Relaxed structures: GaAs0.875Sb0.125/In0.125Al0.125Ga0.75As on GaAs(001)

Each layer is strained to the substrate's lattice, and an alloy is one quasirandom cell.

A superlattice of the two layers (Al3As45Ga41In4Sb3), relaxed in r2SCAN:
96
Lattice="7.9917 0 0 0 7.9917 0 0 0 34.5629" pbc="T T T"
Ga 0.115 3.98 0.685
Ga 3.888 3.972 0.688
Ga 0.029 0.02 0.784
Ga 3.979 0.017 0.822
As 1.997 0.02 2.239
As 6.005 0.003 2.201
As 2.003 3.977 2.215
Sb 5.996 4.003 2.164
Ga 1.999 5.994 3.63
Ga 5.99 1.926 3.684
Ga 2.007 2 3.652
Ga 5.998 6.077 3.696
As 0.008 1.988 5.05
As 3.993 1.987 5.092
As 0.016 6.007 5.079
As 3.985 6.008 5.083
Ga 0.012 0.023 6.476
Ga 3.988 -0.001 6.513
Ga 4.001 3.999 6.498
Ga 7.991 3.976 6.457
As 1.98 0.021 7.896
As 6.016 0.017 7.901
As 1.978 3.978 7.892
As 6.018 3.978 7.896
Ga 1.991 1.988 9.338
Ga 1.915 6.005 9.257
Ga 6.092 5.99 9.275
Ga 6.002 2.001 9.356
As 0.012 1.987 10.778
As 3.982 1.984 10.763
As 0.018 6.01 10.769
Sb 3.992 5.991 10.763
Ga 7.99 0.003 12.231
Ga 3.903 3.896 12.246
Ga 0.067 4 12.164
Ga 4 0.08 12.276
As 2.001 0.012 13.656
As 5.99 0.023 13.685
As 1.968 3.989 13.695
Sb 6 3.983 13.728
Ga 1.989 1.98 15.091
Ga 2.015 6.019 15.097
Ga 5.996 1.894 15.23
Ga 5.965 6.106 15.197
As 0.047 1.883 16.536
As 0.022 6.113 16.52
As 3.944 1.979 16.577
As 3.963 6.015 16.612
Ga 3.935 0.019 18.042
In 0.019 3.996 18.006
Ga 3.96 3.978 18.008
Al 0.043 0.007 18.05
As 5.986 0.093 19.378
As 5.892 3.904 19.462
As 1.991 7.987 19.534
As 2.081 4.002 19.569
Ga 5.971 1.978 20.929
In 5.975 6.016 20.93
Ga 2.009 1.993 20.961
Ga 2.019 6 20.975
As 3.997 1.985 22.383
As 7.981 1.999 22.357
As 0.08 5.99 22.442
As 3.916 5.998 22.474
Ga 0.011 0.017 23.815
Ga 3.982 0.017 23.822
Ga 0.008 3.976 23.818
Ga 3.984 3.972 23.826
As 2.008 0.013 25.233
As 1.997 3.982 25.25
As 5.992 3.995 25.231
As 5.981 7.988 25.214
Ga 2.011 1.988 26.645
Ga 5.977 1.988 26.635
Ga 2.016 6.004 26.646
Al 5.978 6.001 26.642
As 0.006 1.913 28
As 7.988 6.081 28.016
As 3.985 2.003 28.078
As 4.001 5.983 28.102
Al 0.012 0.013 29.497
Ga 3.993 0.013 29.501
In 0.024 3.985 29.533
Ga 3.975 3.977 29.533
As 2.002 0.001 30.931
As 6.001 0.087 30.892
As 5.9 3.904 30.998
As 2.094 3.999 31.083
Ga 2.02 1.947 32.417
Ga 5.977 1.969 32.447
Ga 2.03 6.049 32.424
In 5.981 6.019 32.461
As 0.023 1.972 33.84
As 3.978 1.947 33.876
As 0.121 6.022 33.924
As 3.89 6.036 33.967
